Relaxed structures from a DFT study of Pt(acac)2 adsorbed on bare Cu(111)

They can include metastable forms and reference structures, such as a clean host or a free molecule. Learned potentials proposed many of the starting structures, and made any amorphous part.

A slab (C10Cu108H14O4Pt), relaxed in r2SCAN+rVV10 with the first 54 atoms held:
137
Lattice="13.0813 0 0 -6.5407 11.3288 0 0 0 30" pbc="T T F"
Cu 2.907 0 5
Cu 7.267 0 5
Cu 11.628 0 5
Cu 0.727 1.259 5
Cu 5.087 1.259 5
Cu 9.448 1.259 5
Cu -1.454 2.518 5
Cu 2.907 2.518 5
Cu 7.267 2.518 5
Cu 0.727 3.776 5
Cu 5.087 3.776 5
Cu 9.448 3.776 5
Cu -1.454 5.035 5
Cu 2.907 5.035 5
Cu 7.267 5.035 5
Cu -3.634 6.294 5
Cu 0.727 6.294 5
Cu 5.087 6.294 5
Cu -1.454 7.553 5
Cu 2.907 7.553 5
Cu 7.267 7.553 5
Cu -3.634 8.811 5
Cu 0.727 8.811 5
Cu 5.087 8.811 5
Cu -5.814 10.07 5
Cu -1.454 10.07 5
Cu 2.907 10.07 5
Cu 1.454 0 7.056
Cu 5.814 0 7.056
Cu 10.174 0 7.056
Cu -0.727 1.259 7.056
Cu 3.634 1.259 7.056
Cu 7.994 1.259 7.056
Cu 1.454 2.518 7.056
Cu 5.814 2.518 7.056
Cu 10.174 2.518 7.056
Cu -0.727 3.776 7.056
Cu 3.634 3.776 7.056
Cu 7.994 3.776 7.056
Cu -2.907 5.035 7.056
Cu 1.454 5.035 7.056
Cu 5.814 5.035 7.056
Cu -0.727 6.294 7.056
Cu 3.634 6.294 7.056
Cu 7.994 6.294 7.056
Cu -2.907 7.553 7.056
Cu 1.454 7.553 7.056
Cu 5.814 7.553 7.056
Cu -5.087 8.811 7.056
Cu -0.727 8.811 7.056
Cu 3.634 8.811 7.056
Cu -2.907 10.07 7.056
Cu 1.454 10.07 7.056
Cu 5.814 10.07 7.056
Cu 2.171 1.244 9.097
Cu 6.534 1.246 9.125
Cu 10.897 1.246 9.091
Cu -0.007 2.502 9.096
Cu 4.354 2.508 9.112
Cu 8.705 2.508 9.108
Cu 2.17 3.761 9.092
Cu 6.532 3.762 9.114
Cu 10.896 3.763 9.097
Cu -0.008 5.022 9.097
Cu 4.362 5.019 9.12
Cu 8.713 5.021 9.102
Cu -2.185 6.278 9.096
Cu 2.171 6.284 9.092
Cu 6.528 6.278 9.111
Cu -0.009 7.54 9.095
Cu 4.353 7.538 9.104
Cu 8.714 7.537 9.09
Cu -2.19 8.793 9.089
Cu 2.171 8.799 9.093
Cu 6.53 8.801 9.093
Cu -4.37 10.053 9.094
Cu -0.005 10.058 9.101
Cu 4.352 10.059 9.093
Cu -2.189 11.317 9.098
Cu 2.167 11.313 9.103
Cu 6.534 11.315 9.097
Cu 0.71 1.236 11.142
Cu 5.058 1.231 11.142
Cu 9.447 1.235 11.108
Cu 2.876 2.497 11.134
Cu 11.62 2.497 11.133
Cu 0.707 3.755 11.133
Cu 9.451 3.76 11.136
Cu -1.463 5.017 11.142
Cu 2.881 5.016 11.105
Cu 7.271 5.024 11.143
Cu 0.71 6.275 11.134
Cu 9.445 6.28 11.132
Cu -1.465 7.531 11.139
Cu 2.887 7.538 11.132
Cu 7.26 7.547 11.114
Cu -3.646 8.791 11.13
Cu 0.715 8.781 11.137
Cu 5.076 8.801 11.136
Cu -1.471 10.037 11.11
Cu 2.9 10.041 11.133
Cu 7.254 10.052 11.14
Cu -3.658 11.303 11.128
Cu 5.078 11.307 11.134
Cu 7.256 2.504 11.169
Cu 5.083 3.746 11.175
Cu 5.068 6.288 11.171
Cu 0.719 11.292 11.17
H 10.159 1.37 13.836
Pt 6.043 3.127 13.849
H 1.924 4.862 13.882
H 8.244 7.007 13.876
H -2.712 10.593 13.898
O 5.079 1.388 13.963
O 7.87 2.346 13.988
O 4.216 3.904 14.007
O 7.009 4.864 13.972
H -1.306 9.504 14.028
C 5.693 0.275 14.132
C 8.066 1.09 14.149
C 6.393 5.976 14.137
H 2.389 6.563 14.142
H 6.834 8.082 14.069
C 7.081 0.094 14.155
C 4.02 5.16 14.16
C 5.004 6.157 14.157
H 3.15 11.008 14.151
H 4.657 7.173 14.29
H 0.886 10.406 14.291
C 9.493 0.72 14.406
C 2.594 5.531 14.424
C 7.292 7.146 14.389
C -1.748 10.435 14.383
H 9.707 0.872 15.469
H 2.396 5.41 15.494
H 7.491 7.204 15.464
H -1.917 10.352 15.461

A slab (C10Cu108H14O4Pt), relaxed in r2SCAN+rVV10 with the first 54 atoms held:
137
Lattice="13.0813 0 0 -6.5407 11.3288 0 0 0 30" pbc="T T F"
Cu 2.907 0 5
Cu 7.267 0 5
Cu 11.628 0 5
Cu 0.727 1.259 5
Cu 5.087 1.259 5
Cu 9.448 1.259 5
Cu -1.454 2.518 5
Cu 2.907 2.518 5
Cu 7.267 2.518 5
Cu 0.727 3.776 5
Cu 5.087 3.776 5
Cu 9.448 3.776 5
Cu -1.454 5.035 5
Cu 2.907 5.035 5
Cu 7.267 5.035 5
Cu -3.634 6.294 5
Cu 0.727 6.294 5
Cu 5.087 6.294 5
Cu -1.454 7.553 5
Cu 2.907 7.553 5
Cu 7.267 7.553 5
Cu -3.634 8.811 5
Cu 0.727 8.811 5
Cu 5.087 8.811 5
Cu -5.814 10.07 5
Cu -1.454 10.07 5
Cu 2.907 10.07 5
Cu 1.454 0 7.056
Cu 5.814 0 7.056
Cu 10.174 0 7.056
Cu -0.727 1.259 7.056
Cu 3.634 1.259 7.056
Cu 7.994 1.259 7.056
Cu 1.454 2.518 7.056
Cu 5.814 2.518 7.056
Cu 10.174 2.518 7.056
Cu -0.727 3.776 7.056
Cu 3.634 3.776 7.056
Cu 7.994 3.776 7.056
Cu -2.907 5.035 7.056
Cu 1.454 5.035 7.056
Cu 5.814 5.035 7.056
Cu -0.727 6.294 7.056
Cu 3.634 6.294 7.056
Cu 7.994 6.294 7.056
Cu -2.907 7.553 7.056
Cu 1.454 7.553 7.056
Cu 5.814 7.553 7.056
Cu -5.087 8.811 7.056
Cu -0.727 8.811 7.056
Cu 3.634 8.811 7.056
Cu -2.907 10.07 7.056
Cu 1.454 10.07 7.056
Cu 5.814 10.07 7.056
Cu 2.17 1.244 9.098
Cu 10.896 1.247 9.097
Cu 6.53 1.252 9.09
Cu -0.008 2.504 9.1
Cu 4.348 2.503 9.091
Cu 8.714 2.505 9.096
Cu 2.171 3.766 9.102
Cu 6.535 3.765 9.093
Cu 10.894 3.76 9.098
Cu -0.004 5.022 9.101
Cu 4.35 5.025 9.103
Cu 8.716 5.021 9.096
Cu -2.187 6.276 9.09
Cu 2.178 6.29 9.125
Cu 6.534 6.28 9.094
Cu -0.004 7.538 9.103
Cu 4.346 7.541 9.128
Cu 8.72 7.54 9.09
Cu -2.187 8.801 9.093
Cu 2.177 8.793 9.127
Cu 6.531 8.8 9.098
Cu -4.368 10.058 9.096
Cu -0.009 10.058 9.094
Cu 4.353 10.058 9.108
Cu -2.19 11.317 9.096
Cu 2.175 11.315 9.098
Cu 6.533 11.318 9.097
Cu 0.717 1.241 11.143
Cu 5.073 1.238 11.133
Cu 9.44 1.248 11.131
Cu 2.894 2.493 11.132
Cu 7.259 2.5 11.134
Cu 11.618 2.5 11.143
Cu 5.083 3.742 11.113
Cu 0.714 3.753 11.142
Cu 9.439 3.756 11.144
Cu -1.469 5.011 11.131
Cu 2.897 5.005 11.145
Cu 7.269 5.008 11.135
Cu 0.706 6.27 11.144
Cu 5.1 6.261 11.135
Cu 9.437 6.271 11.133
Cu -1.48 7.532 11.112
Cu 7.272 7.535 11.109
Cu -3.644 8.795 11.134
Cu 0.692 8.805 11.134
Cu 5.087 8.803 11.147
Cu -1.477 10.057 11.135
Cu 2.899 10.066 11.149
Cu 7.262 10.058 11.131
Cu -3.646 11.311 11.144
Cu 0.709 11.324 11.108
Cu 5.082 11.32 11.142
Cu 2.898 7.538 11.224
H 8.536 0.635 13.903
H 3.86 3.249 13.931
Pt 2.926 7.604 13.94
H 7.123 9.087 13.937
H -1.273 6.134 13.953
H 7.929 7.498 14.025
H -2.075 7.724 14.042
O 4.805 8.249 14.039
O 2.503 9.545 14.04
H 6.765 0.493 14.066
H 5.633 3.394 14.064
O 3.351 5.667 14.065
O 1.048 6.963 14.065
C 4.555 5.25 14.198
C 5.71 6.042 14.203
C 5.787 7.44 14.185
C 0.068 7.776 14.199
C 0.147 9.174 14.206
C 1.302 9.965 14.187
H 6.649 5.515 14.309
H -0.792 9.703 14.312
C 7.726 0.111 14.412
C 4.677 3.775 14.425
C -1.256 7.116 14.427
C 7.109 8.105 14.41
H 7.815 0.308 15.485
H 4.607 3.581 15.5
H -1.399 6.98 15.504
H 7.252 8.241 15.487

A slab (C10Cu108H14O4Pt), relaxed in r2SCAN+rVV10 with the first 54 atoms held:
137
Lattice="13.0813 0 0 -6.5407 11.3288 0 0 0 30" pbc="T T F"
Cu 2.907 0 5
Cu 7.267 0 5
Cu 11.628 0 5
Cu 0.727 1.259 5
Cu 5.087 1.259 5
Cu 9.448 1.259 5
Cu -1.454 2.518 5
Cu 2.907 2.518 5
Cu 7.267 2.518 5
Cu 0.727 3.776 5
Cu 5.087 3.776 5
Cu 9.448 3.776 5
Cu -1.454 5.035 5
Cu 2.907 5.035 5
Cu 7.267 5.035 5
Cu -3.634 6.294 5
Cu 0.727 6.294 5
Cu 5.087 6.294 5
Cu -1.454 7.553 5
Cu 2.907 7.553 5
Cu 7.267 7.553 5
Cu -3.634 8.811 5
Cu 0.727 8.811 5
Cu 5.087 8.811 5
Cu -5.814 10.07 5
Cu -1.454 10.07 5
Cu 2.907 10.07 5
Cu 1.454 0 7.056
Cu 5.814 0 7.056
Cu 10.174 0 7.056
Cu -0.727 1.259 7.056
Cu 3.634 1.259 7.056
Cu 7.994 1.259 7.056
Cu 1.454 2.518 7.056
Cu 5.814 2.518 7.056
Cu 10.174 2.518 7.056
Cu -0.727 3.776 7.056
Cu 3.634 3.776 7.056
Cu 7.994 3.776 7.056
Cu -2.907 5.035 7.056
Cu 1.454 5.035 7.056
Cu 5.814 5.035 7.056
Cu -0.727 6.294 7.056
Cu 3.634 6.294 7.056
Cu 7.994 6.294 7.056
Cu -2.907 7.553 7.056
Cu 1.454 7.553 7.056
Cu 5.814 7.553 7.056
Cu -5.087 8.811 7.056
Cu -0.727 8.811 7.056
Cu 3.634 8.811 7.056
Cu -2.907 10.07 7.056
Cu 1.454 10.07 7.056
Cu 5.814 10.07 7.056
Cu 2.176 1.244 9.096
Cu 6.532 1.25 9.092
Cu 10.889 1.244 9.11
Cu -0.005 2.503 9.09
Cu 4.351 2.506 9.095
Cu 8.714 2.503 9.104
Cu 2.172 3.758 9.089
Cu 6.532 3.764 9.093
Cu 10.891 3.767 9.093
Cu -0.008 5.019 9.094
Cu 4.356 5.025 9.103
Cu 8.713 5.024 9.093
Cu -2.186 6.281 9.097
Cu 2.172 6.283 9.099
Cu 6.529 6.278 9.101
Cu -0.008 7.538 9.097
Cu 4.355 7.54 9.127
Cu 8.718 7.54 9.09
Cu -2.186 8.796 9.096
Cu 2.175 8.801 9.111
Cu 6.525 8.803 9.108
Cu -4.365 10.057 9.097
Cu -0.009 10.054 9.091
Cu 4.352 10.056 9.113
Cu -2.187 11.316 9.098
Cu 2.181 11.314 9.118
Cu 6.533 11.316 9.102
Cu 0.726 1.246 11.131
Cu 5.071 1.241 11.134
Cu 2.897 2.496 11.139
Cu 7.249 2.504 11.133
Cu 11.623 2.513 11.113
Cu 5.077 3.747 11.136
Cu 0.716 3.757 11.131
Cu 9.438 3.766 11.137
Cu -1.465 5.018 11.14
Cu 2.891 5.003 11.111
Cu 7.263 5.005 11.133
Cu 0.705 6.269 11.13
Cu 9.44 6.272 11.133
Cu -1.469 7.531 11.142
Cu 2.88 7.524 11.145
Cu 7.269 7.53 11.104
Cu -3.639 8.791 11.132
Cu 0.698 8.79 11.133
Cu -1.472 10.049 11.133
Cu 7.273 10.054 11.136
Cu -3.641 11.311 11.142
Cu 0.701 11.31 11.104
Cu 5.092 11.319 11.142
Cu 9.429 1.253 11.172
Cu 5.086 6.258 11.172
Cu 5.075 8.801 11.17
Cu 2.901 10.041 11.169
Pt 3.988 9.424 13.84
H -0.457 2.034 13.865
H 1.892 5.484 13.86
H 8.152 7.792 13.858
H -0.175 11.057 13.854
O 3.069 7.66 13.955
O 5.835 8.695 13.992
O 2.141 10.152 13.992
O 4.907 11.186 13.963
C 8.452 0.074 14.146
C 10.803 0.953 14.127
C 9.41 1.097 14.144
H 6.786 1.436 14.141
H 11.185 3.069 14.06
H 3.331 4.448 14.052
H 7.731 6.082 14.131
C 5.107 6.421 14.137
C 3.714 6.565 14.12
C 6.065 7.444 14.142
H 9.036 2.103 14.278
H 5.481 5.414 14.271
C 7.017 0.406 14.409
C 11.669 2.146 14.38
C 2.848 5.371 14.373
C 7.5 7.11 14.406
H 2.651 5.308 15.448
H 6.816 0.263 15.476
H -1.214 2.209 15.455
H 7.697 7.245 15.475

A slab (C10Cu108H14O4Pt), relaxed in rev-vdW-DF2 with the first 54 atoms held:
137
Lattice="13.2553 0 0 -6.6277 11.4794 0 0 0 30.399" pbc="T T F"
Cu 2.946 0 5.066
Cu 7.364 0 5.066
Cu 11.783 0 5.066
Cu 0.737 1.276 5.066
Cu 5.155 1.276 5.066
Cu 9.574 1.276 5.066
Cu -1.473 2.551 5.066
Cu 2.946 2.551 5.066
Cu 7.364 2.551 5.066
Cu 0.737 3.826 5.066
Cu 5.155 3.826 5.066
Cu 9.574 3.826 5.066
Cu -1.473 5.102 5.066
Cu 2.946 5.102 5.066
Cu 7.364 5.102 5.066
Cu -3.682 6.378 5.066
Cu 0.737 6.378 5.066
Cu 5.155 6.378 5.066
Cu -1.473 7.654 5.066
Cu 2.946 7.654 5.066
Cu 7.364 7.654 5.066
Cu -3.682 8.928 5.066
Cu 0.737 8.928 5.066
Cu 5.155 8.928 5.066
Cu -5.891 10.204 5.066
Cu -1.473 10.204 5.066
Cu 2.946 10.204 5.066
Cu 1.473 0 7.15
Cu 5.891 0 7.15
Cu 10.309 0 7.15
Cu -0.737 1.276 7.15
Cu 3.682 1.276 7.15
Cu 8.1 1.276 7.15
Cu 1.473 2.551 7.15
Cu 5.891 2.551 7.15
Cu 10.309 2.551 7.15
Cu -0.737 3.826 7.15
Cu 3.682 3.826 7.15
Cu 8.1 3.826 7.15
Cu -2.946 5.102 7.15
Cu 1.473 5.102 7.15
Cu 5.891 5.102 7.15
Cu -0.737 6.378 7.15
Cu 3.682 6.378 7.15
Cu 8.1 6.378 7.15
Cu -2.946 7.654 7.15
Cu 1.473 7.654 7.15
Cu 5.891 7.654 7.15
Cu -5.155 8.928 7.15
Cu -0.737 8.928 7.15
Cu 3.682 8.928 7.15
Cu -2.946 10.204 7.15
Cu 1.473 10.204 7.15
Cu 5.891 10.204 7.15
Cu 2.201 1.256 9.218
Cu 6.618 1.26 9.211
Cu 11.031 1.256 9.225
Cu -0.008 2.532 9.21
Cu 4.407 2.535 9.216
Cu 8.826 2.533 9.218
Cu 2.198 3.805 9.21
Cu 6.615 3.811 9.214
Cu 11.033 3.813 9.212
Cu -0.012 5.082 9.214
Cu 4.41 5.085 9.217
Cu 8.825 5.087 9.214
Cu -2.219 6.361 9.217
Cu 2.198 6.361 9.214
Cu 6.614 6.358 9.218
Cu -0.011 7.636 9.217
Cu 4.409 7.638 9.232
Cu 8.83 7.636 9.212
Cu -2.219 8.909 9.217
Cu 2.201 8.92 9.235
Cu 6.613 8.915 9.222
Cu -4.427 10.187 9.217
Cu -0.012 10.183 9.212
Cu 4.404 10.186 9.237
Cu -2.22 11.462 9.217
Cu 2.21 11.454 9.242
Cu 6.616 11.462 9.221
Cu 0.727 1.255 11.286
Cu 5.136 1.25 11.281
Cu 9.547 1.264 11.304
Cu 2.931 2.524 11.291
Cu 7.34 2.531 11.279
Cu 11.77 2.537 11.26
Cu 0.721 3.8 11.282
Cu 5.138 3.796 11.292
Cu 9.556 3.809 11.284
Cu -1.489 5.077 11.29
Cu 2.927 5.066 11.264
Cu 7.348 5.071 11.287
Cu 0.713 6.346 11.276
Cu 5.137 6.34 11.301
Cu 9.558 6.35 11.287
Cu -1.492 7.624 11.292
Cu 2.92 7.618 11.275
Cu 7.356 7.622 11.26
Cu -3.696 8.901 11.286
Cu 0.707 8.901 11.287
Cu 5.145 8.904 11.303
Cu -1.495 10.177 11.284
Cu 7.359 10.181 11.286
Cu -3.696 11.454 11.292
Cu 0.712 11.451 11.256
Cu 5.15 11.465 11.292
Cu 2.946 10.165 11.362
H -0.774 2.115 14.015
H 7.723 7.848 13.993
Pt 3.619 9.694 14.127
H 1.371 5.824 14.156
O 5.448 8.887 14.217
O 4.619 11.422 14.225
H -0.488 11.464 14.183
H 6.622 1.707 14.328
O 2.634 7.958 14.26
O 1.798 10.498 14.294
C 8.249 0.287 14.432
C 10.644 1.071 14.39
C 9.254 1.271 14.422
H 11.09 3.19 14.38
H 2.776 4.724 14.357
C 3.242 6.835 14.442
C 5.633 7.625 14.42
H 8.919 2.301 14.543
H 7.247 6.184 14.467
C 4.634 6.642 14.481
C 11.57 2.232 14.619
H 4.973 5.618 14.638
C 7.069 7.252 14.647
C 6.822 0.686 14.681
C 2.323 5.671 14.682
H 11.87 2.239 15.68
H 7.338 7.491 15.689
H 6.624 0.644 15.765
H 2.11 5.604 15.763

A slab (C10Cu108H14O4Pt), relaxed in vdW-DF2 with the first 54 atoms held:
137
Lattice="13.7917 0 0 -6.8958 11.9439 0 0 0 31.629" pbc="T T F"
Cu 3.065 0 5.271
Cu 7.662 0 5.271
Cu 12.259 0 5.271
Cu 0.766 1.327 5.271
Cu 5.363 1.327 5.271
Cu 9.961 1.327 5.271
Cu -1.533 2.655 5.271
Cu 3.065 2.655 5.271
Cu 7.662 2.655 5.271
Cu 0.767 3.981 5.271
Cu 5.363 3.981 5.271
Cu 9.961 3.981 5.271
Cu -1.533 5.308 5.271
Cu 3.065 5.308 5.271
Cu 7.662 5.308 5.271
Cu -3.831 6.636 5.271
Cu 0.766 6.636 5.271
Cu 5.363 6.636 5.271
Cu -1.533 7.963 5.271
Cu 3.065 7.963 5.271
Cu 7.662 7.963 5.271
Cu -3.831 9.289 5.271
Cu 0.767 9.289 5.271
Cu 5.363 9.289 5.271
Cu -6.13 10.617 5.271
Cu -1.533 10.617 5.271
Cu 3.065 10.617 5.271
Cu 1.533 0 7.439
Cu 6.13 0 7.439
Cu 10.726 0 7.439
Cu -0.766 1.327 7.439
Cu 3.831 1.327 7.439
Cu 8.428 1.327 7.439
Cu 1.533 2.655 7.439
Cu 6.13 2.655 7.439
Cu 10.726 2.655 7.439
Cu -0.766 3.981 7.439
Cu 3.831 3.981 7.439
Cu 8.428 3.981 7.439
Cu -3.065 5.308 7.439
Cu 1.533 5.308 7.439
Cu 6.13 5.308 7.439
Cu -0.767 6.636 7.439
Cu 3.831 6.636 7.439
Cu 8.428 6.636 7.439
Cu -3.065 7.963 7.439
Cu 1.533 7.963 7.439
Cu 6.13 7.963 7.439
Cu -5.363 9.289 7.439
Cu -0.767 9.289 7.439
Cu 3.831 9.289 7.439
Cu -3.065 10.617 7.439
Cu 1.533 10.617 7.439
Cu 6.13 10.617 7.439
Cu 2.285 1.298 9.589
Cu 6.881 1.296 9.584
Cu 11.477 1.295 9.585
Cu -0.011 2.624 9.582
Cu 4.581 2.625 9.588
Cu 9.179 2.627 9.579
Cu 2.283 3.951 9.587
Cu 6.877 3.958 9.582
Cu 11.475 3.955 9.583
Cu -0.019 5.275 9.582
Cu 4.579 5.278 9.582
Cu 9.178 5.283 9.588
Cu -2.315 6.608 9.588
Cu 2.282 6.607 9.579
Cu 6.884 6.609 9.582
Cu -0.015 7.937 9.584
Cu 4.582 7.938 9.584
Cu 9.181 7.936 9.589
Cu -2.315 9.262 9.59
Cu 2.288 9.275 9.619
Cu 6.88 9.265 9.588
Cu -4.612 10.589 9.591
Cu -0.017 10.587 9.591
Cu 4.566 10.589 9.618
Cu -2.315 11.914 9.589
Cu 2.288 11.902 9.615
Cu 6.879 11.913 9.59
Cu 0.746 1.287 11.747
Cu 5.336 1.287 11.744
Cu 9.936 1.303 11.726
Cu 7.634 2.62 11.722
Cu 12.241 2.621 11.722
Cu 9.936 3.946 11.747
Cu 3.041 5.258 11.746
Cu 0.736 6.585 11.72
Cu 5.344 6.583 11.722
Cu -1.561 7.918 11.747
Cu 3.044 7.901 11.725
Cu 7.641 7.918 11.743
Cu 0.732 9.242 11.748
Cu 5.347 9.243 11.742
Cu 0.732 11.903 11.742
Cu 5.346 11.909 11.749
Cu 3.041 2.612 11.756
Cu 0.744 3.939 11.75
Cu 5.338 3.94 11.751
Cu -1.559 5.266 11.75
Cu 7.638 5.265 11.751
Cu 9.936 6.593 11.756
Cu -3.856 9.247 11.753
Cu -1.562 10.574 11.754
Cu 7.641 10.575 11.752
Cu -3.855 11.902 11.753
Cu 3.041 10.574 11.89
H -0.801 2.036 14.645
H 0.02 7.14 14.628
H 6.438 1.513 14.757
H 6.565 7.68 14.757
O 4.642 9.273 15.048
Pt 3.053 10.566 14.97
O 1.464 11.86 15.048
O 11.358 0.109 15.055
H 5.675 6.184 15.143
O 1.643 9.079 15.053
C 8.515 1.19 15.219
C 11.04 1.353 15.227
H 7.329 3.006 15.153
C 1.963 7.834 15.224
C 4.488 7.999 15.216
C 9.738 1.885 15.287
H -1.834 3.32 15.319
H 1.048 5.866 15.33
C 3.265 7.304 15.284
C 7.211 1.949 15.391
C 12.236 2.27 15.398
H 9.668 2.956 15.419
H 3.335 6.232 15.415
C 0.767 6.917 15.393
C 5.791 7.24 15.387
H 6.882 1.857 16.431
H -1.107 2.091 16.379
H 0.306 7.108 16.367
H 6.118 7.325 16.429

The free adsorbate (C10H14O4Pt), relaxed in rev-vdW-DF2:
29
C10H14O4Pt
Pt -0.001 -0.005 0.002
C 3.133 0.797 2.761
C 2.439 0.339 1.506
O 1.165 0.509 1.529
C 3.185 -0.211 0.453
C 2.695 -0.685 -0.773
C 3.645 -1.251 -1.794
O 1.466 -0.696 -1.149
H 4.216 0.646 2.711
H 2.922 1.863 2.929
H 2.73 0.248 3.624
H 4.261 -0.279 0.605
H 4.684 -1.226 -1.449
H 3.559 -0.681 -2.731
H 3.363 -2.289 -2.022
C -3.645 1.253 1.793
C -2.695 0.684 0.773
O -1.467 0.686 1.153
C -3.185 0.216 -0.455
C -2.439 -0.341 -1.505
C -3.133 -0.797 -2.761
O -1.166 -0.519 -1.525
H -3.57 0.676 2.726
H -3.353 2.287 2.03
H -4.682 1.241 1.442
H -4.259 0.293 -0.611
H -4.214 -0.629 -2.718
H -2.938 -1.868 -2.92
H -2.715 -0.262 -3.626

The free adsorbate (C10H14O4Pt), relaxed in vdW-DF2:
29
C10H14O4Pt
Pt 0.002 0.012 -0.005
C 3.209 0.794 2.784
C 2.5 0.342 1.519
O 1.221 0.529 1.55
C 3.242 -0.218 0.463
C 2.758 -0.688 -0.772
C 3.724 -1.263 -1.793
O 1.527 -0.692 -1.167
H 4.283 0.627 2.731
H 3.016 1.855 2.95
H 2.803 0.252 3.641
H 4.309 -0.297 0.618
H 4.752 -1.246 -1.437
H 3.654 -0.693 -2.722
H 3.439 -2.292 -2.023
C -3.724 1.262 1.794
C -2.757 0.695 0.769
O -1.524 0.714 1.158
C -3.243 0.217 -0.462
C -2.5 -0.336 -1.522
C -3.21 -0.8 -2.781
O -1.219 -0.509 -1.559
H -3.644 0.692 2.722
H -3.449 2.293 2.022
H -4.754 1.233 1.442
H -4.311 0.282 -0.612
H -4.285 -0.641 -2.725
H -3.01 -1.862 -2.941
H -2.81 -0.261 -3.643
